Relaxed point defects in Al4SbAs3 (P-43m)

Each is one defect in a periodic cell, named by the atoms that it adds and removes. Nearby atoms may have rearranged, and its site needn't be the most stable one. Unless it was free, the lattice is the bulk crystal's, which may come from another functional.

Cl in place of one Sb atom (Al48As36ClSb11, charge +2), relaxed in r2SCAN+rVV10:
96
Lattice="5.7898 11.5796 5.7898 5.7898 5.7898 -11.5796 -5.7898 11.5796 -5.7898" pbc="T T T"
As 0.025 14.5 -14.496
Al 1.5 15.875 -13.053
As 2.916 8.666 -11.554
Sb -0.004 11.58 -11.575
As -2.889 14.48 -11.58
As 2.896 14.474 -11.574
Sb 0.002 17.37 -11.561
As 2.893 20.257 -11.579
Al 4.292 10.109 -10.081
Al 1.498 13.087 -10.073
Al -1.502 15.87 -10.07
Al 4.283 15.88 -10.071
Al 1.504 18.877 -10.067
Al 4.282 21.653 -10.077
As 2.923 5.816 -8.71
As -0.002 8.69 -8.678
As 5.767 8.66 -8.711
As -2.921 11.605 -8.655
As 2.895 11.582 -8.682
As 0.001 14.482 -8.676
As 5.788 14.478 -8.686
As 2.889 17.372 -8.677
As 5.787 20.263 -8.679
As 2.898 23.161 -8.688
Al 4.296 7.29 -7.264
Al 1.51 10.08 -7.292
Al 7.307 10.066 -7.302
Al -1.474 13.08 -7.284
Al 4.29 13.09 -7.288
Al 1.501 15.882 -7.275
Al 7.262 15.878 -7.29
Al 4.276 18.878 -7.291
Al 1.503 21.657 -7.299
Al 7.291 21.653 -7.299
Al 4.28 24.666 -7.304
Sb 0.005 5.789 -5.793
As -2.917 8.71 -5.764
As 2.904 8.692 -5.789
Sb 0.018 11.58 -5.787
Sb 5.809 11.581 -5.809
As -2.921 14.45 -5.812
As 2.894 14.476 -5.788
As 8.709 14.502 -5.817
Sb -0.019 17.371 -5.77
Sb 5.769 17.372 -5.787
As 2.883 20.265 -5.783
Al 1.507 7.298 -4.292
Al -1.473 10.084 -4.29
Al 4.304 10.092 -4.289
Al 1.512 13.087 -4.285
Al 7.304 13.088 -4.289
Al -1.512 15.856 -4.273
Al 4.279 15.867 -4.286
Al 1.501 18.878 -4.274
Al 7.263 18.869 -4.293
Al 4.269 21.652 -4.283
Al -4.226 13.136 -4.227
Al 10.029 15.819 -4.243
As 0.024 2.876 -2.871
As -2.89 5.792 -2.889
As 2.898 5.793 -2.894
As 0.006 8.684 -2.892
As 5.791 8.687 -2.895
As -2.91 11.554 -2.91
As 2.903 11.582 -2.9
As 0 14.467 -2.896
As 5.796 14.475 -2.905
As 2.891 17.371 -2.89
As -0.028 20.292 -2.868
Al 1.498 4.32 -1.497
Al -1.501 7.304 -1.501
Al 4.292 7.3 -1.5
Al 1.509 10.091 -1.506
Al -1.5 13.095 -1.5
Al 4.288 13.088 -1.513
Al 1.503 15.863 -1.506
Al 7.296 15.862 -1.52
Al -1.499 18.848 -1.499
Al 4.276 18.875 -1.508
Al 1.546 21.61 -1.548
Sb 0.002 5.808 0.002
As 2.894 8.688 0
Sb 0.002 11.579 0.003
Sb 5.792 11.582 -0.02
As 2.899 14.473 -0.001
Sb -0.001 17.35 -0.001
Al 1.504 7.305 1.504
Al 4.29 10.088 1.474
Al 1.502 13.101 1.502
Al 7.286 13.079 1.475
Al 4.28 15.863 1.502
Al 1.495 18.847 1.496
As 2.89 5.789 2.891
As 2.911 11.559 2.913
Al 4.227 13.139 4.229
Cl 5.785 11.577 5.785

Cl in place of one Sb atom (Al24As18ClSb5, charge +2), relaxed in HSE06:
48
Lattice="-5.7898 -5.7898 5.7898 -5.7898 5.7898 5.7898 -5.7898 0 -11.5796" pbc="T T T"
As -8.669 0.031 -8.693
Al -7.288 1.512 -7.264
As -8.699 -2.915 -5.824
Sb -5.804 0 -5.768
As -8.702 2.931 -5.767
Al -13.075 -1.492 -4.292
Al -7.3 -1.511 -4.277
Al -10.072 1.485 -4.291
Al -10.014 -4.235 -4.238
As -11.599 -2.918 -2.918
As -8.683 -0.002 -2.895
As -2.881 -0.021 -2.872
As -11.549 2.937 -2.929
As -5.789 2.889 -2.888
Al -15.815 -1.537 -1.552
Al -7.288 -4.286 -1.518
Al -10.057 -1.517 -1.508
Al -4.329 -1.484 -1.496
Al -13.054 1.512 -1.522
Al -7.295 1.5 -1.491
Al -10.084 4.312 -1.477
As -8.684 -2.921 -0.003
Sb -11.561 0.004 -0.033
Sb -5.807 0.002 0.029
As -8.684 2.909 -0.002
Al -10.08 -4.286 1.514
Al -13.039 -1.484 1.491
Al -7.311 -1.518 1.506
Al -1.555 -1.537 1.547
Al -10.073 1.5 1.487
Al -4.314 1.512 1.516
Al -7.284 4.313 1.474
As -5.769 -2.92 2.915
As -14.488 -0.021 2.868
As -8.686 -0.002 2.891
As -11.579 2.89 2.884
As -5.819 2.935 2.922
Al -7.352 -4.239 4.237
Al -10.068 -1.511 4.272
Al -4.294 -1.492 4.287
Al -7.296 1.485 4.286
As -8.67 -2.914 5.818
Sb -11.564 0 5.763
Sb -5.789 0.011 5.787
As -8.665 2.932 5.762
Cl -5.791 5.772 5.784
Al -10.08 1.512 7.259
As -8.699 0.032 8.688

Cl in place of one Sb atom (Al24As18ClSb5, charge +1, atomic moments summing to 0.2 μB), relaxed in HSE06:
48
Lattice="-5.7898 -5.7898 5.7898 -5.7898 5.7898 5.7898 -5.7898 0 -11.5796" pbc="T T T"
As -8.679 0.097 -8.673
Al -7.28 1.56 -7.274
Cl -11.434 -5.582 -5.934
As -8.681 -2.887 -5.822
Sb -5.796 0.023 -5.775
As -8.693 2.951 -5.758
Al -10.047 -4.247 -4.325
Al -7.291 -1.503 -4.282
Al -10.064 1.479 -4.31
As -11.573 -2.914 -2.943
As -8.666 0.01 -2.902
As -2.847 0.003 -2.858
As -11.489 2.916 -2.91
Al -15.764 -1.543 -1.598
Al -13.063 1.557 -1.554
Al -7.286 -4.283 -1.536
Al -10.051 -1.51 -1.53
Al -4.317 -1.467 -1.512
Al -7.279 1.509 -1.496
Al -10.064 4.329 -1.485
Sb -11.574 0.005 -0.058
As -8.678 -2.909 -0.018
Sb -5.785 0.023 0.038
As -8.677 2.913 -0.007
Al -10.053 -4.276 1.519
Al -13.034 -1.467 1.499
Al -7.306 -1.511 1.495
Al -10.08 1.498 1.467
Al -4.291 1.563 1.518
Al -7.286 4.325 1.469
Al -1.921 -1.907 1.918
As -14.5 0.005 2.842
As -11.567 -2.89 2.896
As -5.767 -2.895 2.889
As -8.68 0.009 2.868
As -11.568 2.9 2.874
As -5.824 2.956 2.919
Al -4.25 -1.494 4.243
Al -7.262 -4.248 4.268
Al -10.05 -1.501 4.264
Al -7.278 1.478 4.274
As -8.678 2.91 5.702
As -8.646 -2.908 5.789
Sb -11.557 0.006 5.76
Sb -5.78 -0.011 5.775
Al -7.285 -1.496 7.285
Al -10.055 1.549 7.253
As -8.679 0.043 8.66

Cl in place of one Sb atom (Al24As18ClSb5), relaxed in HSE06:
48
Lattice="-5.7898 -5.7898 5.7898 -5.7898 5.7898 5.7898 -5.7898 0 -11.5796" pbc="T T T"
As -8.656 0.123 -8.694
Al -7.282 1.566 -7.279
As -8.694 -2.886 -5.778
Sb -5.789 0.018 -5.783
As -8.675 2.926 -5.727
Al -10.08 -4.25 -4.322
Al -7.292 -1.501 -4.277
Al -10.076 1.462 -4.302
As -11.568 -2.901 -2.929
As -8.661 0.009 -2.891
As -2.842 0.014 -2.853
As -11.456 2.939 -2.937
Al -15.664 -1.695 -1.695
Al -13.129 1.643 -1.627
Al -7.276 -4.292 -1.524
Al -10.068 -1.489 -1.516
Al -4.301 -1.482 -1.523
Al -7.274 1.511 -1.491
Al -10.049 4.316 -1.493
Sb -11.621 0.055 -0.099
As -8.685 -2.902 -0.024
Sb -5.769 0.014 0.03
As -8.664 2.919 0.003
Al -10.051 -4.275 1.519
Al -7.315 -1.509 1.49
Al -13.025 -1.441 1.49
Al -10.096 1.495 1.452
Al -4.283 1.569 1.522
Al -7.273 4.349 1.464
As -14.499 0.015 2.844
As -11.57 -2.879 2.894
As -5.808 -2.893 2.892
As -8.696 0.009 2.854
As -11.571 2.9 2.873
As -5.85 2.932 2.906
Al -4.188 -1.542 4.179
Al -7.259 -4.246 4.3
Al -10.067 -1.479 4.272
Al -7.285 1.456 4.28
Cl -5.686 -5.486 5.686
Sb -5.744 -0.044 5.739
As -8.64 2.933 5.668
As -8.664 -2.894 5.78
Sb -11.518 0.055 5.804
Al -7.271 -1.502 7.267
Al -9.978 1.633 7.311
Al -7.895 3.683 7.892
As -8.672 0.004 8.651

Sn in place of one Al atom (Al23As18Sb6Sn, charge -1), loosely relaxed in r2SCAN+rVV10:
48
Lattice="-5.7898 -5.7898 5.7898 -5.7898 5.7898 5.7898 -5.7898 0 -11.5796" pbc="T T T"
Al -7.363 1.458 -7.287
As -8.595 -2.747 -6.088
Sb -5.771 -0.024 -5.817
As -8.723 2.852 -5.807
Sb -11.415 -5.632 -5.63
Al -7.324 -1.531 -4.334
Al -10.089 1.482 -4.308
Al -13.019 4.335 -4.328
Sn -9.653 -3.879 -3.879
As -8.717 -0.03 -2.92
As -2.849 -0.031 -2.872
As -5.749 2.798 -2.918
As -11.582 2.853 -2.938
As -11.86 -2.762 -2.815
Al -7.373 -4.321 -1.585
Al -13.077 1.467 -1.591
Al -10.143 -1.522 -1.529
Al -4.3 -1.516 -1.515
Al -7.32 1.474 -1.526
Al -15.902 -1.453 -1.448
Al -10.094 4.131 -1.448
As -8.729 -2.922 -0.039
Sb -11.619 -0.004 0.012
Sb -5.809 -0.013 -0.009
As -8.682 2.813 0.064
Al -10.029 -4.353 1.492
Al -13.036 -1.652 1.472
Al -7.344 -1.519 1.458
Al -10.104 1.458 1.536
Al -4.309 1.532 1.473
Al -7.273 4.277 1.493
As -5.852 -2.901 2.847
As -2.915 0.02 2.811
As -8.703 -0.032 2.9
As -11.605 2.879 2.877
As -5.789 2.909 2.917
As -14.365 -0.344 3.008
Al -4.342 -1.456 4.148
Al -7.234 -4.329 4.338
Al -10.118 -1.522 4.264
Al -7.302 1.49 4.28
As -8.721 -2.907 5.736
Sb -11.603 0.02 5.75
Sb -5.808 -0.029 5.767
As -8.665 2.917 5.78
Al -7.42 -1.459 7.239
Al -10.108 1.528 7.26
As -8.764 0.022 8.655

Sn in place of one Al atom (Al23As18Sb6Sn, charge -3), relaxed in r2SCAN+rVV10:
48
Lattice="-5.7898 -5.7898 5.7898 -5.7898 5.7898 5.7898 -5.7898 0 -11.5796" pbc="T T T"
Al -7.219 -1.437 -10.107
Al -7.354 1.456 -7.28
As -8.575 -2.727 -6.071
Sb -5.745 -0.001 -5.794
As -8.727 2.845 -5.8
Sb -11.42 -5.652 -5.648
Al -7.315 -1.522 -4.325
Al -10.089 1.475 -4.29
Sn -9.643 -3.916 -3.84
As -5.795 -2.886 -2.902
As -8.707 -0.026 -2.914
As -2.825 -0.005 -2.87
As -11.588 2.847 -2.914
As -5.745 2.807 -2.912
As -11.876 -2.735 -2.79
Al -7.413 -4.265 -1.628
Al -13.081 1.457 -1.56
Al -10.127 -1.53 -1.536
Al -4.247 -1.533 -1.531
Al -15.905 -1.447 -1.452
Al -7.315 1.497 -1.527
Al -10.092 4.133 -1.443
As -8.712 -2.896 -0.017
Sb -11.59 -0.004 0.031
Sb -5.797 -0.025 -0.025
As -8.67 2.814 0.065
Al -9.997 -4.307 1.516
Al -13.038 -1.652 1.468
Al -7.339 -1.518 1.49
Al -4.3 1.526 1.457
Al -7.269 4.275 1.496
Al -10.081 1.494 1.564
As -2.901 0.029 2.816
As -5.827 -2.88 2.865
As -8.697 -0.01 2.922
As -5.774 2.902 2.901
As -14.318 -0.396 3.047
Al -4.315 -1.439 4.167
Al -7.213 -4.314 4.344
Al -10.122 -1.516 4.274
Al -7.317 1.535 4.272
As -8.712 -2.895 5.738
Sb -11.623 0.058 5.743
Sb -5.815 -0.009 5.766
As -8.658 2.919 5.811
Al -7.418 -1.445 7.255
Al -10.114 1.537 7.275
As -8.763 0.032 8.667

Sn in place of one Al atom (Al23As18Sb6Sn, charge -2, atomic moments summing to 0.3 μB), relaxed in r2SCAN+rVV10:
48
Lattice="-5.7898 -5.7898 5.7898 -5.7898 5.7898 5.7898 -5.7898 0 -11.5796" pbc="T T T"
Al -7.362 1.452 -7.287
As -8.588 -2.739 -6.094
Sb -5.767 -0.021 -5.806
As -8.728 2.846 -5.808
Sb -11.421 -5.646 -5.644
Al -7.331 -1.539 -4.329
Al -10.091 1.476 -4.304
Al -13.019 4.342 -4.329
Sn -9.646 -3.893 -3.866
As -8.716 -0.03 -2.92
As -2.843 -0.023 -2.877
As -11.588 2.848 -2.932
As -5.751 2.801 -2.919
As -11.871 -2.755 -2.807
Al -7.39 -4.301 -1.603
Al -13.081 1.459 -1.583
Al -15.908 -1.453 -1.453
Al -10.138 -1.531 -1.539
Al -4.278 -1.527 -1.526
Al -7.323 1.484 -1.53
Al -10.098 4.13 -1.448
As -8.725 -2.914 -0.032
Sb -11.611 -0.011 0.015
Sb -5.809 -0.022 -0.022
As -8.68 2.811 0.062
Al -10.022 -4.336 1.498
Al -13.044 -1.654 1.47
Al -7.347 -1.522 1.469
Al -10.099 1.469 1.543
Al -4.309 1.527 1.459
Al -7.274 4.272 1.493
As -5.846 -2.896 2.849
As -2.914 0.023 2.808
As -8.705 -0.024 2.906
As -11.597 2.886 2.88
As -5.786 2.9 2.907
As -14.348 -0.369 3.027
Al -4.335 -1.451 4.148
Al -7.227 -4.33 4.337
Al -10.122 -1.523 4.265
Al -7.312 1.505 4.275
As -8.719 -2.905 5.731
Sb -11.616 0.031 5.745
Sb -5.814 -0.026 5.764
As -8.665 2.913 5.791
Al -7.423 -1.458 7.244
Al -10.113 1.528 7.264
As -8.766 0.023 8.656

Sn in place of one Al atom (Al47As36Sb12Sn, charge +1), relaxed in r2SCAN+rVV10:
96
Lattice="5.7898 11.5796 5.7898 5.7898 5.7898 -11.5796 -5.7898 11.5796 -5.7898" pbc="T T T"
As 0.006 14.47 -14.47
Al 1.485 15.836 -13.043
As 2.885 8.688 -11.575
Sb 0.001 11.581 -11.578
As -2.891 14.479 -11.578
As 2.908 14.465 -11.563
Sb 0.006 17.376 -11.571
As 2.901 20.27 -11.56
Al 4.252 10.114 -10.099
Al 1.502 13.081 -10.078
Al -1.501 15.87 -10.08
Al 4.291 15.873 -10.067
Al 1.506 18.875 -10.063
Al 4.296 21.67 -10.063
As 2.889 5.795 -8.681
As 0.001 8.689 -8.679
As -2.891 11.584 -8.69
As 2.89 11.59 -8.67
As 0.015 14.486 -8.694
As 5.793 14.476 -8.679
As 2.902 17.372 -8.678
As 0.006 20.269 -8.679
As 5.793 20.265 -8.68
As 2.897 23.163 -8.678
As 5.723 8.765 -8.604
Al 4.253 7.277 -7.256
Al 1.5 10.08 -7.291
Al 7.329 10.113 -7.256
Al -1.466 13.067 -7.327
Al 4.292 13.091 -7.285
Al 1.513 15.871 -7.289
Al 7.287 15.874 -7.286
Al 4.292 18.878 -7.287
Al 1.508 21.662 -7.287
Al 7.287 21.667 -7.295
Al 4.286 24.662 -7.285
As -2.815 14.555 -5.855
Sb 0.002 5.791 -5.788
As -2.891 8.68 -5.783
As 2.886 8.696 -5.774
Sb 0.008 11.587 -5.783
Sb 5.785 11.581 -5.781
As 2.901 14.479 -5.784
As 8.673 14.466 -5.785
Sb 0.009 17.371 -5.794
Sb 5.79 17.372 -5.785
As 2.901 20.268 -5.787
Al 1.502 7.292 -4.288
Al -1.463 10.046 -4.305
Al 4.291 10.081 -4.276
Sn -4.309 13.051 -4.308
Al 1.518 13.086 -4.284
Al 7.285 13.08 -4.275
Al -1.466 15.903 -4.25
Al 4.292 15.873 -4.282
Al 1.515 18.87 -4.294
Al 7.282 18.876 -4.285
Al 4.293 21.658 -4.291
Al 10.04 15.834 -4.25
As 0.004 2.899 -2.904
As -2.889 5.792 -2.889
As 2.909 5.8 -2.899
As 0.016 8.676 -2.881
As 2.901 11.583 -2.887
As 0.02 14.48 -2.888
As 5.792 14.479 -2.888
As 2.901 17.374 -2.892
As 0.004 20.256 -2.906
As -2.802 11.509 -2.802
Al 1.482 4.325 -1.537
Al -1.501 7.295 -1.501
Al 4.294 7.302 -1.498
Al 1.513 10.084 -1.499
Al -1.462 13.124 -1.462
Al 4.293 13.088 -1.497
Al 1.517 15.881 -1.493
Al 7.289 15.869 -1.496
Al -1.49 18.882 -1.49
Al 4.295 18.872 -1.503
Al 1.54 21.624 -1.538
Sb 0.007 5.796 0.007
As 2.9 8.686 0.004
Sb 0.009 11.573 0.009
Sb 5.795 11.582 0.001
As 2.899 14.475 0.004
Sb 0.005 17.37 0.005
Al 1.506 7.306 1.506
Al 4.293 10.084 1.497
Al 1.501 13.093 1.502
Al 7.295 13.086 1.493
Al 4.285 15.877 1.498
Al 1.506 18.867 1.506
As 2.902 5.805 2.902
As 2.889 11.577 2.889
Al 4.251 13.127 4.251
Sb 5.685 11.479 5.686

Sn in place of one Al atom (Al47As36Sb12Sn, atomic moments summing to 0.4 μB), relaxed in r2SCAN+rVV10:
96
Lattice="5.7898 11.5796 5.7898 5.7898 5.7898 -11.5796 -5.7898 11.5796 -5.7898" pbc="T T T"
Al 1.486 15.798 -13.049
Sb 0.001 11.588 -11.579
As 2.908 14.451 -11.564
Sb -0.01 17.372 -11.609
As 2.875 20.253 -11.603
Al 4.207 10.122 -10.094
Al 1.509 13.095 -10.078
Al -1.504 15.873 -10.092
Al 4.285 15.87 -10.078
Al 1.489 18.867 -10.092
Al 4.272 21.65 -10.098
As 2.862 11.605 -8.672
As 0.028 14.495 -8.722
As 5.791 14.475 -8.688
As 2.889 17.372 -8.696
As 5.78 20.264 -8.697
As 2.888 23.152 -8.696
As 5.781 26.036 -8.691
As 5.592 8.79 -8.572
Al -1.461 13.079 -7.385
Al 4.196 7.289 -7.254
Al 1.49 10.082 -7.296
Al 7.269 10.092 -7.288
Al 4.282 13.091 -7.296
Al 1.504 15.877 -7.299
Al 7.292 15.871 -7.294
Al 4.282 18.872 -7.305
Al 1.495 21.657 -7.305
Al 7.272 21.665 -7.308
Al 4.276 24.651 -7.299
As -2.78 14.58 -5.99
Sb 0.002 5.797 -5.79
As 2.859 8.704 -5.764
Sb -5.783 11.59 -5.783
Sb -0.027 11.582 -5.801
Sb 5.786 11.6 -5.779
As 2.885 14.472 -5.796
As 8.693 14.481 -5.791
Sb 0.013 17.39 -5.795
Sb 5.779 17.365 -5.799
As 2.895 20.267 -5.804
As 8.659 20.267 -5.802
Al 1.503 7.304 -4.282
Al -1.467 10.008 -4.305
Al 4.283 10.086 -4.288
Al 1.49 13.077 -4.303
Al 7.29 13.099 -4.284
Al -1.496 15.882 -4.313
Al 4.276 15.867 -4.297
Al 10.077 15.875 -4.273
Al 1.508 18.888 -4.291
Al 7.275 18.874 -4.296
Al 4.287 21.656 -4.307
Sn -4.172 13.205 -4.174
As 2.91 5.816 -2.929
As 0.017 8.661 -2.883
As 5.786 8.683 -2.907
As 2.885 11.581 -2.903
As -0.021 14.463 -2.916
As 5.777 14.477 -2.896
As 2.885 17.362 -2.903
As 8.661 17.364 -2.901
As 0.001 20.272 -2.887
As 5.781 20.264 -2.9
As 2.891 23.154 -2.92
As -2.783 11.398 -2.784
Al 1.488 4.332 -1.585
Al -1.507 7.29 -1.508
Al 4.286 7.302 -1.51
Al 1.504 10.08 -1.507
Al -1.49 13.073 -1.492
Al 4.277 13.082 -1.51
Al 1.483 15.861 -1.519
Al 7.275 15.865 -1.506
Al -1.514 18.867 -1.516
Al 4.283 18.861 -1.515
Al 1.519 21.666 -1.503
Sb -0.002 5.771 -0.004
As 2.894 8.685 -0.001
Sb 0.017 11.576 0.015
Sb 5.783 11.576 -0.011
As 2.884 14.474 -0.012
As 8.681 14.474 -0.01
Sb -0.014 17.361 -0.015
As 2.89 20.246 -0.01
Al 1.493 7.293 1.49
Al 4.288 10.081 1.5
Al 1.512 13.084 1.51
Al 7.286 13.084 1.485
Al 4.273 15.874 1.48
Al 1.492 18.86 1.491
As 2.878 5.776 2.877
As 2.91 11.584 2.909
As 5.779 14.477 2.868
As 2.888 17.367 2.887
Al 4.293 13.11 4.291

Sn in place of one Al atom (Al23As18Sb6Sn, charge -1), relaxed in HSE06:
48
Lattice="-5.7898 -5.7898 5.7898 -5.7898 5.7898 5.7898 -5.7898 0 -11.5796" pbc="T T T"
Al -7.363 1.464 -7.281
As -8.603 -2.749 -6.09
Sb -5.772 -0.023 -5.821
As -8.727 2.859 -5.802
Sb -11.4 -5.621 -5.615
Al -7.321 -1.533 -4.344
Al -10.088 1.482 -4.304
Al -13.016 4.341 -4.336
Sn -9.662 -3.885 -3.887
As -5.825 -2.913 -2.91
As -8.719 -0.042 -2.925
As -2.852 -0.028 -2.873
As -5.744 2.794 -2.92
As -11.581 2.862 -2.94
As -11.862 -2.766 -2.825
Al -7.369 -4.336 -1.58
Al -13.071 1.472 -1.59
Al -10.151 -1.525 -1.53
Al -4.301 -1.518 -1.517
Al -7.326 1.474 -1.532
Al -15.909 -1.448 -1.443
Al -10.091 4.131 -1.444
As -8.724 -2.921 -0.047
Sb -11.62 -0.007 0.012
Sb -5.81 -0.006 -0.016
As -8.683 2.808 0.069
Al -10.028 -4.354 1.483
Al -13.034 -1.65 1.477
Al -7.339 -1.519 1.456
Al -10.111 1.455 1.539
Al -4.306 1.531 1.47
Al -7.274 4.278 1.494
As -2.907 0.025 2.81
As -5.855 -2.903 2.856
As -8.701 -0.033 2.899
As -5.786 2.908 2.914
As -14.374 -0.343 3.002
Al -4.34 -1.45 4.144
Al -7.228 -4.341 4.347
Al -10.119 -1.52 4.266
Al -7.3 1.49 4.279
As -8.717 -2.909 5.733
Sb -11.597 0.02 5.76
Sb -5.805 -0.027 5.771
As -8.666 2.914 5.78
Al -7.423 -1.454 7.24
Al -10.109 1.53 7.266
As -8.766 0.026 8.663

Sn in place of one Al atom (Al23As18Sb6Sn, charge -2, atomic moments summing to 0.3 μB), relaxed in HSE06:
48
Lattice="-5.7898 -5.7898 5.7898 -5.7898 5.7898 5.7898 -5.7898 0 -11.5796" pbc="T T T"
Al -7.362 1.455 -7.282
As -8.592 -2.741 -6.095
Sb -5.769 -0.02 -5.811
As -8.733 2.851 -5.807
Sb -11.407 -5.634 -5.631
Al -7.328 -1.538 -4.338
Al -10.089 1.477 -4.299
Al -13.014 4.347 -4.339
Sn -9.652 -3.898 -3.871
As -5.816 -2.904 -2.908
As -8.715 -0.039 -2.92
As -2.847 -0.019 -2.878
As -5.745 2.799 -2.921
As -11.59 2.853 -2.936
As -11.873 -2.757 -2.812
Al -7.391 -4.309 -1.602
Al -13.074 1.46 -1.58
Al -10.146 -1.532 -1.537
Al -4.278 -1.529 -1.527
Al -7.326 1.488 -1.535
Al -15.916 -1.447 -1.449
Al -10.099 4.129 -1.446
As -8.721 -2.911 -0.037
Sb -11.609 -0.011 0.018
Sb -5.809 -0.019 -0.031
As -8.684 2.808 0.064
Al -10.022 -4.337 1.488
Al -13.042 -1.653 1.47
Al -7.339 -1.522 1.468
Al -10.103 1.469 1.546
Al -4.31 1.521 1.455
Al -7.277 4.271 1.495
As -2.908 0.025 2.805
As -5.845 -2.899 2.858
As -8.703 -0.027 2.906
As -5.783 2.898 2.905
As -14.355 -0.37 3.022
Al -4.332 -1.445 4.149
Al -7.222 -4.341 4.344
Al -10.124 -1.521 4.27
Al -7.311 1.505 4.274
As -8.715 -2.909 5.731
Sb -11.617 0.03 5.751
Sb -5.81 -0.02 5.767
As -8.668 2.909 5.793
Al -7.422 -1.452 7.243
Al -10.118 1.523 7.265
As -8.768 0.025 8.662

Ta in place of one Al atom (Al23As18Sb6Ta, atomic moments summing to 1.3 μB), loosely relaxed in r2SCAN+rVV10:
48
Lattice="-5.7898 -5.7898 5.7898 -5.7898 5.7898 5.7898 -5.7898 0 -11.5796" pbc="T T T"
Al -7.325 1.492 -7.273
As -8.628 -2.832 -5.866
Sb -5.762 0.014 -5.81
As -8.697 2.884 -5.781
Al -7.265 -1.472 -4.3
Al -10.082 1.485 -4.294
Ta -10.017 -4.235 -4.234
As -5.793 -2.887 -2.892
As -8.686 -0.004 -2.898
As -2.884 -0.01 -2.891
As -11.568 2.887 -2.91
As -5.77 2.866 -2.896
As -11.654 -2.838 -2.846
Al -7.268 -4.295 -1.483
Al -10.085 -1.481 -1.483
Al -4.292 -1.496 -1.499
Al -13.06 1.494 -1.537
Al -7.292 1.492 -1.504
Al -10.075 4.243 -1.479
As -8.681 -2.896 -0.009
Sb -11.591 0.012 0.016
Sb -5.792 0.003 0
Sb -0.003 -0.001 -0.003
As -8.677 2.87 0.021
Al -10.054 -4.297 1.497
Al -13.053 -1.549 1.495
Al -7.299 -1.496 1.491
Al -10.084 1.497 1.518
Al -4.294 1.512 1.491
Al -7.285 4.287 1.502
As -5.805 -2.891 2.881
As -14.413 -0.079 2.948
As -8.687 -0.002 2.897
As -2.899 0.013 2.873
As -5.792 2.893 2.896
Al -4.303 -1.481 4.245
Al -7.295 -4.281 4.285
Al -10.082 -1.503 4.28
Al -7.291 1.499 4.29
Al -4.287 4.282 4.287
As -8.696 -2.891 5.778
Sb -11.562 -0.006 5.802
Sb -5.796 -0.012 5.784
As -8.685 2.898 5.784
Al -7.333 -1.478 7.281
Al -10.081 1.515 7.291
Al -7.294 4.283 7.295
As -8.705 0.014 8.685

Ta in place of one Al atom (Al23As18Sb6Ta, charge -2, atomic moments summing to 1.2 μB), loosely relaxed in r2SCAN+rVV10:
48
Lattice="-5.7898 -5.7898 5.7898 -5.7898 5.7898 5.7898 -5.7898 0 -11.5796" pbc="T T T"
Al -7.229 -1.447 -10.081
Al -7.349 1.43 -7.24
As -8.566 -2.869 -5.933
Sb -11.575 -0.022 -5.779
As -8.724 2.875 -5.81
Sb -5.812 -0.054 -5.731
Sb -11.427 -5.609 -5.613
Al -10.071 1.507 -4.273
Al -7.387 -1.634 -4.178
Ta -9.732 -3.945 -3.894
As -2.852 -0.007 -2.854
As -8.649 0.06 -2.895
As -11.592 2.868 -2.897
As -5.764 2.874 -2.902
As -11.831 -2.858 -2.841
Al -7.684 -3.984 -1.847
Al -9.797 -1.879 -1.815
Al -4.249 -1.506 -1.487
Al -13.017 1.393 -1.535
Al -7.284 1.538 -1.492
Al -10.103 4.214 -1.452
Al -15.911 -1.436 -1.449
Sb -11.419 -0.162 -0.163
Sb -5.801 -0.009 0.012
As -8.672 2.876 0.052
As -8.67 -2.883 0.152
Al -12.994 -1.568 1.396
Al -10.056 -4.329 1.533
Al -10.108 1.435 1.463
Al -4.309 1.522 1.514
Al -7.25 4.355 1.456
Al -7.294 -1.481 1.578
As -5.799 -2.91 2.907
As -14.409 -0.256 2.909
As -8.694 0.021 2.936
As -2.921 -0.012 2.879
As -11.488 2.895 2.889
As -5.799 2.944 2.908
Al -4.298 -1.523 4.255
Al -10.165 -1.44 4.309
Al -7.289 1.521 4.301
Al -7.262 -4.301 4.356
Sb -11.751 0.168 5.622
As -8.756 -2.878 5.759
As -8.648 2.921 5.826
Al -10.149 1.49 7.224
Al -7.401 -1.483 7.259
As -8.757 0.021 8.65

Ta in place of one Al atom (Al23As18Sb6Ta, charge -4, atomic moments summing to 1.1 μB), loosely relaxed in r2SCAN+rVV10:
48
Lattice="-5.7898 -5.7898 5.7898 -5.7898 5.7898 5.7898 -5.7898 0 -11.5796" pbc="T T T"
Al -7.186 -1.424 -10.093
Al -7.317 1.418 -7.231
As -8.583 -2.943 -6.015
Sb -11.551 -0.057 -5.783
As -8.723 2.86 -5.81
Sb -5.902 -0.146 -5.656
Sb -11.387 -5.557 -5.588
Al -10.05 1.489 -4.267
Al -7.611 -1.919 -4.027
Ta -9.732 -3.787 -3.812
As -8.657 0.041 -2.868
As -2.828 0.001 -2.865
As -11.547 2.88 -2.914
As -5.753 2.861 -2.923
As -11.927 -2.796 -2.831
Al -7.772 -3.931 -1.913
Al -9.846 -1.91 -1.765
Al -12.997 1.411 -1.579
Al -4.201 -1.5 -1.483
Al -7.282 1.538 -1.505
Al -10.09 4.289 -1.456
Al -15.892 -1.407 -1.43
Sb -11.433 -0.153 -0.146
Sb -5.788 -0.008 0.01
As -8.665 2.886 0.041
As -8.648 -2.88 0.18
Al -13.019 -1.559 1.416
Al -10.07 -4.363 1.487
Al -10.104 1.456 1.474
Al -4.285 1.529 1.501
Al -7.23 4.347 1.451
Al -7.286 -1.479 1.595
As -14.438 -0.208 2.84
As -5.786 -2.893 2.897
As -8.673 0.041 2.942
As -2.903 -0.002 2.862
As -11.441 2.889 2.944
As -5.77 2.949 2.912
Al -4.243 -1.547 4.24
Al -7.232 -4.309 4.349
Al -10.174 -1.435 4.28
Al -7.253 1.52 4.314
Sb -11.762 0.173 5.603
As -8.766 -2.884 5.706
As -8.613 2.93 5.837
Al -7.441 -1.497 7.227
Al -10.152 1.498 7.212
As -8.753 0.03 8.621
